Relaxed structures: P42/nmc ZrO2(100) on P6222 CrSi2(10-10)

3 cells of ZrO2(100) on 2 of CrSi2(10-10), with [011] along [0001]; the film is strained by +0.4% and −2.2% in the plane and +0.5% along its normal. The learned potential PET-MAD placed the film on the substrate, for up to three pairs of terminations. DFT then relaxed up to 6 Å on each side of the interface, with the rest of the substrate held and the rest of the film rigid, and the same atoms of each slab alone.

The interface (36 Cr, 66 O, 72 Si and 33 Zr atoms), relaxed in r2SCAN+rVV10:
207
Lattice="0 6.3101 0 -8.7215 0 0 0 0 56" pbc="T T F"
Cr -7.612 0.028 6.888
Cr -3.251 0.028 6.888
Si -6.576 2.088 7.296
Si -2.215 2.088 7.296
Si -5.408 0.008 7.835
Si -1.047 0.008 7.835
Si -7.829 4.188 7.795
Si -3.469 4.188 7.795
Cr -4.383 2.137 8.65
Cr -0.023 2.137 8.65
Si -7.596 6.266 9.193
Si -3.236 6.266 9.193
Si -5.481 4.228 9.268
Si -1.12 4.228 9.268
Si -6.55 2.101 9.808
Si -2.189 2.101 9.808
Cr -7.633 4.21 10.542
Cr -3.273 4.21 10.542
Cr -5.445 6.309 10.524
Cr -1.084 6.309 10.524
Si -4.366 2.105 11.119
Si -0.005 2.105 11.119
Si -7.638 0.006 11.742
Si -3.277 0.006 11.742
Si -5.443 4.206 11.765
Si -1.082 4.206 11.765
Cr -6.541 2.103 12.392
Cr -2.18 2.103 12.392
Si -5.448 0 13.02
Si -1.087 0 13.02
Si -7.635 4.207 13.02
Si -3.274 4.207 13.02
Si -4.361 2.103 13.648
Si 0 2.103 13.648
Cr -7.631 0 14.281
Cr -3.271 0 14.281
Cr -5.451 4.207 14.281
Cr -1.09 4.207 14.281
Si -6.541 2.103 14.914
Si -2.18 2.103 14.914
Si -5.454 0 15.541
Si -1.093 0 15.541
Si -7.628 4.207 15.541
Si -3.267 4.207 15.541
Cr -4.361 2.103 16.169
Cr 0 2.103 16.169
Si -7.628 0 16.797
Si -3.267 0 16.797
Si -5.454 4.207 16.797
Si -1.093 4.207 16.797
Si -6.541 2.103 17.424
Si -2.18 2.103 17.424
Cr -5.451 0 18.057
Cr -1.09 0 18.057
Cr -7.631 4.207 18.057
Cr -3.271 4.207 18.057
Si -4.361 2.103 18.691
Si 0 2.103 18.691
Si -7.635 0 19.318
Si -3.274 0 19.318
Si -5.448 4.207 19.318
Si -1.087 4.207 19.318
Cr -6.541 2.103 19.946
Cr -2.18 2.103 19.946
Si -5.448 0 20.573
Si -1.087 0 20.573
Si -7.635 4.207 20.573
Si -3.274 4.207 20.573
Si -4.361 2.103 21.201
Si 0 2.103 21.201
Cr -7.631 0 21.834
Cr -3.271 0 21.834
Cr -5.451 4.207 21.834
Cr -1.09 4.207 21.834
Si -6.541 2.103 22.467
Si -2.18 2.103 22.467
Si -5.454 0 23.095
Si -1.093 0 23.095
Si -7.628 4.207 23.095
Si -3.267 4.207 23.095
Cr -8.718 2.106 23.716
Cr -4.359 2.103 23.715
Si -5.455 4.201 24.345
Si -1.092 4.204 24.347
Si -7.629 6.306 24.36
Si -3.266 6.305 24.366
Si -6.546 2.093 24.987
Si -2.169 2.097 24.986
Cr -7.628 4.212 25.616
Cr -3.267 4.201 25.613
Cr -5.451 6.284 25.606
Cr -1.093 6.302 25.604
Si -8.72 2.095 26.23
Si -4.354 2.092 26.185
Si -5.447 4.171 26.88
Si -1.088 4.199 26.856
Si -7.664 6.305 26.89
Si -3.308 6.3 26.895
Cr -6.558 2.07 27.424
Cr -2.184 2.072 27.489
Si -7.63 4.162 28.237
Si -5.44 6.222 28.198
Si -1.188 6.26 28.224
Si -3.271 4.223 28.287
Si -4.407 2.085 28.613
Si -8.71 2.053 28.733
Cr -1.11 4.098 29.209
Cr -5.499 4.082 29.293
O -4.628 2.416 30.359
O -0.297 2.438 30.396
Zr -2.433 2.573 30.899
Zr -5.255 0.405 31.061
O -7.374 0.471 31.056
O -3.124 0.499 31.136
O -1.456 4.537 31.127
O -5.888 4.624 31.067
Zr -8.099 4.887 31.062
O -3.321 3.664 32.577
Zr -2.411 5.651 32.638
Zr -8.153 1.516 32.738
O -5.915 1.705 32.694
O -1.514 1.857 32.696
O -7.646 3.669 32.727
Zr -5.348 3.675 32.865
O -4.658 5.804 32.884
O -0.303 5.92 32.851
O -7.294 0.351 34.479
O -2.899 0.365 34.519
Zr -2.294 2.541 34.519
O -1.575 4.481 34.517
Zr -5.215 0.56 34.585
O -0.022 2.436 34.62
O -4.41 2.464 34.614
O -5.977 4.49 34.59
Zr -8.221 4.69 34.556
Zr -8.193 1.541 36.37
O -6.125 1.743 36.37
O -1.769 1.747 36.37
Zr -5.285 3.644 36.37
O -7.584 3.85 36.37
O -3.218 3.846 36.37
Zr -2.378 5.747 36.37
O -0.311 5.949 36.37
O -4.677 5.953 36.37
O -7.317 0.312 38.177
O -2.947 0.31 38.178
Zr -5.25 0.511 38.178
O -4.41 2.415 38.177
O -0.04 2.414 38.178
Zr -2.342 2.615 38.178
O -5.854 4.517 38.178
O -1.502 4.518 38.177
Zr -8.157 4.718 38.178
Zr -8.193 1.541 39.985
O -6.125 1.743 39.985
O -1.769 1.747 39.985
Zr -5.285 3.644 39.985
O -7.584 3.85 39.985
O -3.218 3.846 39.985
Zr -2.378 5.747 39.985
O -0.311 5.949 39.985
O -4.677 5.953 39.985
O -7.317 0.312 41.793
O -2.947 0.31 41.793
Zr -5.25 0.511 41.794
O -4.41 2.415 41.793
O -0.04 2.414 41.793
Zr -2.342 2.615 41.794
O -5.854 4.517 41.793
O -1.502 4.518 41.793
Zr -8.157 4.718 41.794
Zr -8.193 1.541 43.601
O -6.125 1.743 43.601
O -1.769 1.747 43.601
Zr -5.285 3.644 43.601
O -7.584 3.85 43.601
O -3.218 3.846 43.601
Zr -2.378 5.747 43.601
O -0.311 5.949 43.601
O -4.677 5.953 43.601
O -7.284 0.281 45.31
Zr -5.259 0.563 45.305
O -4.377 2.385 45.31
Zr -2.351 2.666 45.305
O -1.47 4.488 45.31
Zr -8.166 4.77 45.305
O -2.952 0.264 45.447
O -0.045 2.367 45.447
O -5.86 4.47 45.447
O -1.893 1.894 47.229
O -7.707 3.997 47.229
O -4.8 6.101 47.229
O -6.245 1.927 47.253
O -3.337 4.03 47.253
O -0.43 6.133 47.253
Zr -8.382 1.841 47.491
Zr -5.475 3.945 47.491
Zr -2.568 6.048 47.491
Zr -5.491 0.83 48.801
Zr -2.584 2.933 48.801
Zr -8.398 5.037 48.801
O -7.593 0.698 49.126
O -3.298 0.797 49.073
O -4.686 2.801 49.126
O -0.391 2.901 49.073
O -1.779 4.904 49.126
O -6.205 5.004 49.073

The strained slab of P42/nmc ZrO2(100) alone (66 O and 33 Zr atoms), relaxed in r2SCAN+rVV10:
99
Lattice="0 6.3101 0 -8.7215 0 0 0 0 32" pbc="T T F"
O -7.549 0.68 6.874
O -3.251 0.774 6.925
O -4.642 2.783 6.874
O -0.344 2.877 6.925
O -1.735 4.887 6.874
O -6.158 4.981 6.925
Zr -5.438 0.802 7.187
Zr -2.531 2.905 7.187
Zr -8.345 5.009 7.187
Zr -8.33 1.811 8.503
Zr -5.423 3.914 8.503
Zr -2.515 6.018 8.503
O -6.186 1.888 8.745
O -3.279 3.992 8.745
O -0.371 6.095 8.745
O -1.833 1.855 8.754
O -7.647 3.958 8.754
O -4.74 6.062 8.754
O -2.906 0.253 10.541
O -8.72 2.356 10.541
O -5.813 4.46 10.541
O -7.244 0.266 10.669
Zr -5.215 0.538 10.673
O -4.337 2.369 10.669
Zr -2.308 2.641 10.673
O -1.43 4.473 10.669
Zr -8.122 4.745 10.673
Zr -8.144 1.518 12.386
O -6.076 1.72 12.386
O -1.72 1.724 12.386
Zr -5.237 3.621 12.386
O -7.535 3.827 12.386
O -3.169 3.823 12.386
Zr -2.329 5.724 12.386
O -4.628 5.93 12.386
O -0.262 5.927 12.386
O -7.268 0.288 14.193
O -2.898 0.287 14.194
Zr -5.201 0.489 14.195
O -8.712 2.391 14.194
O -4.361 2.392 14.193
Zr -2.294 2.592 14.195
O -5.805 4.494 14.194
O -1.454 4.495 14.193
Zr -8.108 4.695 14.195
Zr -8.144 1.518 16.001
O -6.076 1.72 16.001
O -1.72 1.724 16.002
Zr -5.237 3.621 16.001
O -7.535 3.827 16.002
O -3.169 3.823 16.001
Zr -2.329 5.724 16.001
O -4.628 5.93 16.002
O -0.262 5.927 16.001
O -7.268 0.288 17.809
O -2.898 0.287 17.809
Zr -5.201 0.489 17.81
O -8.712 2.391 17.809
O -4.361 2.392 17.809
Zr -2.294 2.592 17.81
O -5.805 4.494 17.809
O -1.454 4.495 17.809
Zr -8.108 4.695 17.81
Zr -8.144 1.518 19.617
O -6.076 1.72 19.617
O -1.72 1.724 19.617
Zr -5.237 3.621 19.617
O -7.535 3.827 19.617
O -3.169 3.823 19.617
Zr -2.329 5.724 19.617
O -4.628 5.93 19.617
O -0.262 5.927 19.617
O -7.235 0.258 21.326
Zr -5.21 0.54 21.321
O -4.328 2.362 21.326
Zr -2.302 2.643 21.321
O -1.421 4.465 21.326
Zr -8.117 4.747 21.321
O -2.904 0.241 21.463
O -8.718 2.344 21.463
O -5.811 4.447 21.463
O -1.844 1.871 23.245
O -7.658 3.974 23.245
O -4.751 6.077 23.245
O -6.196 1.904 23.27
O -3.288 4.007 23.27
O -0.381 6.11 23.27
Zr -8.334 1.818 23.508
Zr -5.426 3.922 23.508
Zr -2.519 6.025 23.508
Zr -5.442 0.807 24.818
Zr -2.535 2.91 24.818
Zr -8.349 5.014 24.818
O -7.544 0.675 25.142
O -3.249 0.774 25.09
O -4.637 2.778 25.142
O -0.342 2.878 25.09
O -1.73 4.881 25.142
O -6.156 4.981 25.09
